Relaxed structures: Fd-3m Mg2GeO4(110) on F-43m SiGe(110)

1 cell of Mg2GeO4(110) on 2 of SiGe(110), with [1-10] along [001]; the film is strained by −4.9% and −4.9% in the plane and +3.5% along its normal. The learned potential PET-MAD placed the film on the substrate, for up to three pairs of terminations. DFT then relaxed up to 6 Å on each side of the interface, with the rest of the substrate held and the rest of the film rigid, and the same atoms of each slab alone.

The interface (38 Ge, 4 H, 28 Mg, 56 O and 24 Si atoms), relaxed in r2SCAN+rVV10:
150
Lattice="0 5.5305 0 -7.8213 0 0 0 0 60.48" pbc="T T F"
H -7.807 0.519 7.703
H -3.897 0.519 7.703
H -5.859 3.64 7.673
H -1.949 3.64 7.673
Si -7.814 1.399 8.91
Si -3.903 1.399 8.91
Ge -5.858 2.748 8.925
Ge -1.948 2.748 8.925
Ge -7.814 0.002 10.845
Ge -3.903 0.002 10.845
Si -5.86 4.153 10.844
Si -1.95 4.153 10.844
Si -7.819 1.384 12.798
Si -3.908 1.384 12.798
Ge -5.862 2.767 12.8
Ge -1.952 2.767 12.8
Ge -3.911 0 14.754
Ge 0 0 14.754
Si -5.866 4.148 14.754
Si -1.955 4.148 14.754
Si -3.911 1.383 16.709
Si 0 1.383 16.709
Ge -5.866 2.765 16.709
Ge -1.955 2.765 16.709
Ge -3.911 0 18.664
Ge 0 0 18.664
Si -5.866 4.148 18.664
Si -1.955 4.148 18.664
Si -3.911 1.383 20.62
Si 0 1.383 20.62
Ge -5.866 2.765 20.62
Ge -1.955 2.765 20.62
Ge -3.911 0 22.575
Ge 0 0 22.575
Si -5.866 4.148 22.575
Si -1.955 4.148 22.575
Si -3.911 1.383 24.53
Si 0 1.383 24.53
Ge -5.866 2.765 24.53
Ge -1.955 2.765 24.53
Ge -3.895 0.003 26.518
Si -1.942 4.145 26.488
Si -5.857 4.155 26.472
Ge -7.816 5.53 26.484
Ge -5.873 2.747 28.392
Ge -1.87 2.775 28.444
Si -7.8 1.316 28.476
Si -3.871 1.443 28.483
Si -6.191 4.183 30.271
Si -1.867 4.215 30.36
Ge -3.898 5.454 30.363
Ge -0.02 0.265 30.645
O -6.265 3.188 31.617
O -2.343 3.178 31.658
Mg -4.288 3.002 31.792
Ge -3.534 0.301 33.063
Mg -6.622 1.74 33.095
O -4.641 1.699 33.17
O -0.707 1.657 33.208
O -4.573 4.392 33.201
O -0.636 4.535 33.209
Ge -1.567 3.112 33.319
Mg -6.538 4.455 33.275
O -6.517 0.34 34.664
O -2.705 0.319 34.666
Mg -0.704 0.336 34.655
Mg -4.622 3.045 34.706
O -6.598 3.063 34.692
O -2.641 3.081 34.706
Ge -5.624 0.314 36.192
O -0.683 1.65 36.197
O -4.622 1.739 36.209
Mg -2.653 1.69 36.192
Ge -7.508 3.08 36.21
O -4.635 4.409 36.195
Mg -2.662 4.473 36.185
O -0.682 4.513 36.183
O -6.527 0.311 37.717
O -2.687 0.318 37.686
Mg -0.697 0.314 37.702
O -6.597 3.082 37.718
Mg -4.606 3.079 37.702
O -2.616 3.076 37.687
Ge -3.587 0.308 39.206
Mg -6.562 1.697 39.206
O -4.581 1.736 39.206
O -0.722 1.657 39.206
Ge -1.714 3.086 39.207
O -4.593 4.411 39.206
Mg -6.562 4.463 39.206
O -0.71 4.514 39.206
O -6.527 0.311 40.696
O -2.686 0.317 40.726
Mg -0.695 0.314 40.711
O -6.597 3.083 40.695
Mg -4.607 3.079 40.71
O -2.617 3.076 40.726
Ge -5.625 0.32 42.216
O -0.683 1.646 42.215
O -4.62 1.748 42.215
Mg -2.651 1.698 42.215
Ge -7.498 3.073 42.215
O -4.633 4.423 42.215
Mg -2.652 4.462 42.215
O -0.67 4.501 42.215
O -6.527 0.311 43.735
O -2.687 0.318 43.703
Mg -0.697 0.314 43.719
O -6.597 3.082 43.735
Mg -4.606 3.079 43.719
O -2.616 3.076 43.704
Ge -3.587 0.308 45.223
Mg -6.562 1.697 45.224
O -4.581 1.736 45.224
O -0.722 1.657 45.223
Ge -1.714 3.086 45.224
O -4.593 4.411 45.224
Mg -6.562 4.463 45.224
O -0.71 4.514 45.224
O -6.527 0.311 46.713
O -2.686 0.317 46.744
Mg -0.695 0.314 46.728
O -6.597 3.083 46.712
Mg -4.607 3.079 46.728
O -2.617 3.076 46.743
Ge -5.654 0.313 48.247
O -0.657 1.641 48.226
Mg -2.628 1.732 48.215
Ge -7.499 3.08 48.237
Mg -2.628 4.427 48.212
O -0.658 4.518 48.226
O -4.628 1.731 48.255
O -4.628 4.427 48.254
O -2.651 0.313 49.588
O -6.584 3.08 49.736
O -6.48 0.315 49.826
Mg -0.672 0.315 49.793
Mg -4.626 3.079 49.76
O -2.665 3.079 49.753
Ge -3.674 0.314 50.93
O -0.776 1.627 51.232
O -0.771 4.533 51.229
O -4.585 1.685 51.337
Mg -6.687 1.787 51.318
Ge -1.711 3.082 51.344
Mg -6.684 4.376 51.316
O -4.588 4.475 51.329
O -6.337 3.081 52.685
Mg -4.468 3.083 52.786
O -2.614 3.09 52.801

The strained slab of Fd-3m Mg2GeO4(110) alone (14 Ge, 28 Mg and 56 O atoms), relaxed in r2SCAN+rVV10:
98
Lattice="0 5.5305 0 -7.8213 0 0 0 0 34.56" pbc="T T F"
Mg -4.353 3.031 6.729
O -6.19 3.265 6.875
O -2.628 2.026 7
O -3.55 4.625 7.392
Ge -3.236 0.621 8.089
O -0.862 4.559 8.087
Mg -6.564 1.84 8.169
Ge -1.705 3.059 8.219
Mg -6.777 4.423 8.199
O -4.675 1.615 8.255
O -0.59 1.741 8.364
O -6.489 0.273 9.633
Mg -0.67 0.334 9.681
O -2.641 0.384 9.731
O -6.559 3.132 9.744
O -2.677 3.095 9.719
Mg -4.626 2.978 9.753
Ge -5.622 0.29 11.191
O -0.646 1.649 11.232
O -4.616 1.711 11.246
Mg -2.621 1.714 11.23
Ge -7.495 3.087 11.235
O -4.608 4.402 11.179
Mg -2.644 4.484 11.182
O -0.67 4.517 11.196
O -6.507 0.311 12.735
O -2.666 0.318 12.704
Mg -0.676 0.315 12.719
O -6.576 3.083 12.735
Mg -4.585 3.08 12.72
O -2.595 3.077 12.705
Ge -3.567 0.309 14.224
Mg -6.542 1.698 14.224
O -4.56 1.736 14.224
O -0.702 1.658 14.224
Ge -1.694 3.086 14.225
O -4.573 4.412 14.224
Mg -6.542 4.464 14.224
O -0.689 4.514 14.224
O -6.506 0.312 15.713
O -2.666 0.318 15.744
Mg -0.675 0.315 15.729
O -6.577 3.084 15.712
Mg -4.587 3.08 15.728
O -2.596 3.076 15.744
Ge -5.605 0.321 17.234
O -0.662 1.647 17.233
O -4.6 1.749 17.233
Mg -2.631 1.698 17.233
Ge -7.478 3.074 17.232
O -4.612 4.423 17.233
Mg -2.631 4.463 17.233
O -0.65 4.502 17.233
O -2.666 0.318 18.721
Mg -0.676 0.315 18.737
Mg -4.585 3.08 18.737
O -2.595 3.077 18.722
O -6.507 0.311 18.752
O -6.576 3.083 18.753
Ge -3.567 0.309 20.241
Mg -6.542 1.698 20.241
O -4.56 1.736 20.241
O -0.702 1.658 20.241
Ge -1.694 3.086 20.242
O -4.573 4.412 20.241
Mg -6.542 4.464 20.241
O -0.689 4.514 20.241
O -6.506 0.312 21.731
Mg -0.675 0.315 21.746
O -6.577 3.084 21.73
Mg -4.587 3.08 21.745
O -2.666 0.318 21.761
O -2.596 3.076 21.761
O -0.636 1.642 23.244
Mg -2.607 1.733 23.232
Mg -2.608 4.427 23.23
O -0.638 4.519 23.244
Ge -5.634 0.314 23.265
O -4.608 1.731 23.273
Ge -7.479 3.08 23.255
O -4.607 4.428 23.272
O -2.631 0.314 24.606
O -6.459 0.316 24.844
Mg -0.652 0.316 24.811
O -6.564 3.081 24.754
Mg -4.606 3.079 24.777
O -2.644 3.08 24.77
Ge -3.653 0.315 25.948
O -0.756 1.627 26.25
O -0.751 4.533 26.247
Mg -6.666 1.788 26.336
Mg -6.663 4.377 26.334
O -4.568 4.476 26.346
O -4.564 1.685 26.354
Ge -1.69 3.083 26.362
O -6.316 3.082 27.703
Mg -4.447 3.084 27.803
O -2.594 3.09 27.818

The interface (38 Ge, 4 H, 28 Mg, 56 O and 24 Si atoms), relaxed in r2SCAN+rVV10:
150
Lattice="0 5.5305 0 -7.8213 0 0 0 0 60.48" pbc="T T F"
H -5.859 3.64 7.449
H -1.949 3.64 7.449
H -7.807 0.519 7.479
H -3.897 0.519 7.479
Si -7.814 1.399 8.687
Si -3.903 1.399 8.687
Ge -5.858 2.748 8.702
Ge -1.948 2.748 8.702
Ge -7.814 0.002 10.622
Ge -3.903 0.002 10.622
Si -5.86 4.153 10.621
Si -1.95 4.153 10.621
Si -7.819 1.384 12.574
Si -3.908 1.384 12.574
Ge -5.862 2.767 12.576
Ge -1.952 2.767 12.576
Ge -3.911 0 14.53
Ge 0 0 14.53
Si -5.866 4.148 14.53
Si -1.955 4.148 14.53
Si -3.911 1.383 16.485
Si 0 1.383 16.485
Ge -5.866 2.765 16.485
Ge -1.955 2.765 16.485
Ge -3.911 0 18.441
Ge 0 0 18.441
Si -5.866 4.148 18.441
Si -1.955 4.148 18.441
Si -3.911 1.383 20.396
Si 0 1.383 20.396
Ge -5.866 2.765 20.396
Ge -1.955 2.765 20.396
Ge -3.911 0 22.351
Ge 0 0 22.351
Si -5.866 4.148 22.351
Si -1.955 4.148 22.351
Si -3.911 1.383 24.307
Si 0 1.383 24.307
Ge -5.866 2.765 24.307
Ge -1.955 2.765 24.307
Ge -3.928 5.51 26.222
Ge -7.815 0.011 26.284
Si -5.879 4.143 26.282
Si -1.952 4.146 26.273
Si -3.979 1.357 28.146
Si -7.763 1.418 28.246
Ge -1.992 2.68 28.188
Ge -5.852 2.844 28.305
Si -2.008 4.222 29.996
Ge -4.071 0.052 30.106
Ge -7.758 5.374 30.068
Si -5.761 3.954 30.499
O -1.722 3.353 31.447
O -0.747 0.728 31.619
Mg -2.535 1.41 31.563
O -6.975 2.398 33.148
Mg -5.087 2.407 33.086
O -3.012 5.25 33.074
Ge -0.004 0.923 33.213
O -3.14 2.347 33.193
Ge -2.111 3.776 33.151
O -6.837 5.063 33.187
Mg -4.951 5.119 33.15
O -5.026 0.997 34.619
Mg -3.055 0.993 34.639
O -1.069 0.97 34.638
Mg -6.948 3.729 34.59
O -1.131 3.748 34.603
O -4.938 3.751 34.625
Ge -5.937 0.973 36.136
O -6.933 2.408 36.135
Mg -1.078 2.354 36.13
Ge -4.052 3.738 36.147
O -6.934 5.071 36.135
Mg -1.084 5.126 36.133
O -3.057 5.172 36.135
O -3.046 2.315 36.151
Mg -3.039 0.975 37.644
O -1.049 0.972 37.629
Mg -6.951 3.74 37.643
O -1.12 3.743 37.627
O -5.03 0.978 37.659
O -4.961 3.736 37.659
Ge -0.148 0.981 39.149
O -3.027 2.307 39.148
O -6.964 2.409 39.148
Mg -4.995 2.358 39.148
Ge -2.021 3.734 39.148
O -6.977 5.083 39.148
Mg -4.996 5.123 39.148
O -3.014 5.162 39.148
O -5.031 0.978 40.636
O -4.96 3.737 40.637
Mg -3.041 0.974 40.652
O -1.05 0.971 40.667
Mg -6.95 3.74 40.652
O -1.119 3.743 40.668
Ge -5.931 0.969 42.156
O -3.066 2.318 42.156
O -6.925 2.396 42.157
Mg -1.085 2.357 42.157
Ge -4.059 3.746 42.157
O -6.937 5.072 42.157
Mg -1.085 5.123 42.156
O -3.054 5.174 42.157
O -1.049 0.972 43.646
O -1.12 3.743 43.645
O -5.03 0.978 43.676
Mg -3.039 0.975 43.661
Mg -6.951 3.74 43.661
O -4.961 3.736 43.676
Ge -0.148 0.981 45.166
O -3.027 2.307 45.165
O -6.964 2.409 45.165
Mg -4.995 2.358 45.165
Ge -2.021 3.734 45.165
O -6.977 5.083 45.165
Mg -4.996 5.123 45.165
O -3.014 5.162 45.165
O -5.031 0.978 46.653
Mg -3.041 0.974 46.669
O -1.05 0.971 46.685
Mg -6.95 3.74 46.67
O -4.96 3.737 46.655
O -1.119 3.743 46.685
Ge -5.987 0.961 48.122
Ge -4.004 3.737 48.117
O -3.007 2.319 48.162
O -6.96 2.407 48.187
Mg -1.077 2.364 48.183
O -6.963 5.053 48.197
O -3.052 5.189 48.22
Mg -1.101 5.127 48.251
O -4.956 0.975 49.544
O -5.027 3.663 49.523
O -1 1.02 49.681
Mg -2.955 1.117 49.793
Mg -7.065 3.662 49.826
O -1.204 3.854 49.938
Mg -4.885 5.045 50.774
Mg -5.068 2.321 50.922
Ge -7.783 0.796 51.143
O -6.661 5.015 51.168
O -6.895 2.271 51.296
O -3.249 2.509 51.268
O -3.229 5.339 51.519
Ge -1.969 4.011 51.612
O -1 0.163 52.37
Mg -2.387 1.44 52.674
O -1.559 3.134 53.033

The strained slab of Fd-3m Mg2GeO4(110) alone (14 Ge, 28 Mg and 56 O atoms), relaxed in r2SCAN+rVV10:
98
Lattice="0 5.5305 0 -7.8213 0 0 0 0 35.84" pbc="T T F"
O -1.558 3.14 7.041
Mg -2.396 1.444 7.394
O -1.01 0.168 7.694
Ge -1.972 4.015 8.464
O -3.239 5.339 8.552
O -6.91 2.282 8.771
O -3.255 2.512 8.805
Ge -7.798 0.807 8.924
O -6.678 5.022 8.901
Mg -5.081 2.318 9.14
Mg -4.899 5.045 9.288
O -1.211 3.853 10.139
Mg -7.074 3.67 10.249
Mg -2.969 1.115 10.28
O -1.014 1.022 10.387
O -4.971 0.976 10.523
O -5.035 3.661 10.544
Mg -1.111 5.132 11.825
O -3.02 2.32 11.909
O -6.973 2.412 11.885
Mg -1.091 2.372 11.883
O -6.974 5.056 11.874
O -3.063 5.195 11.85
Ge -5.998 0.966 11.953
Ge -4.015 3.741 11.957
O -5.042 0.983 13.423
Mg -3.051 0.98 13.408
O -1.061 0.977 13.392
Mg -6.963 3.745 13.407
O -4.972 3.741 13.422
O -1.131 3.748 13.391
Ge -0.159 0.986 14.913
O -3.038 2.312 14.912
O -6.976 2.414 14.912
Mg -5.007 2.363 14.912
Ge -2.032 3.739 14.911
O -6.988 5.088 14.911
Mg -5.007 5.128 14.912
O -3.026 5.167 14.912
O -5.042 0.983 16.4
Mg -3.052 0.98 16.416
O -1.062 0.976 16.431
Mg -6.961 3.745 16.416
O -4.971 3.742 16.401
O -1.131 3.748 16.431
Ge -5.943 0.974 17.92
O -3.078 2.323 17.92
O -6.936 2.401 17.92
Mg -1.096 2.362 17.92
Ge -4.07 3.751 17.921
O -6.949 5.077 17.92
Mg -1.096 5.129 17.92
O -3.065 5.179 17.92
O -5.042 0.983 19.44
Mg -3.051 0.98 19.425
O -1.061 0.977 19.41
Mg -6.963 3.745 19.424
O -4.972 3.741 19.44
O -1.131 3.748 19.409
Ge -0.159 0.986 20.93
O -3.038 2.312 20.929
O -6.976 2.414 20.929
Mg -5.007 2.363 20.929
Ge -2.032 3.739 20.929
O -6.988 5.088 20.929
Mg -5.007 5.128 20.929
O -3.026 5.167 20.929
O -5.042 0.983 22.417
Mg -3.052 0.98 22.433
O -1.062 0.976 22.448
Mg -6.961 3.745 22.433
O -4.971 3.742 22.418
O -1.131 3.748 22.449
Ge -5.998 0.966 23.885
O -3.018 2.324 23.925
Mg -1.089 2.369 23.946
Ge -4.015 3.742 23.881
O -6.972 2.412 23.951
O -6.975 5.058 23.961
Mg -1.112 5.132 24.015
O -3.063 5.194 23.984
O -4.967 0.98 25.308
O -5.039 3.668 25.287
O -1.011 1.026 25.444
Mg -2.967 1.122 25.556
Mg -7.077 3.667 25.589
O -1.215 3.86 25.702
Mg -4.897 5.051 26.538
Mg -5.08 2.326 26.686
Ge -7.794 0.801 26.907
O -6.672 5.02 26.932
O -3.26 2.514 27.031
O -6.906 2.276 27.059
O -3.24 5.344 27.282
Ge -1.981 4.017 27.376
O -1.011 0.168 28.134
Mg -2.398 1.445 28.437
O -1.57 3.139 28.797
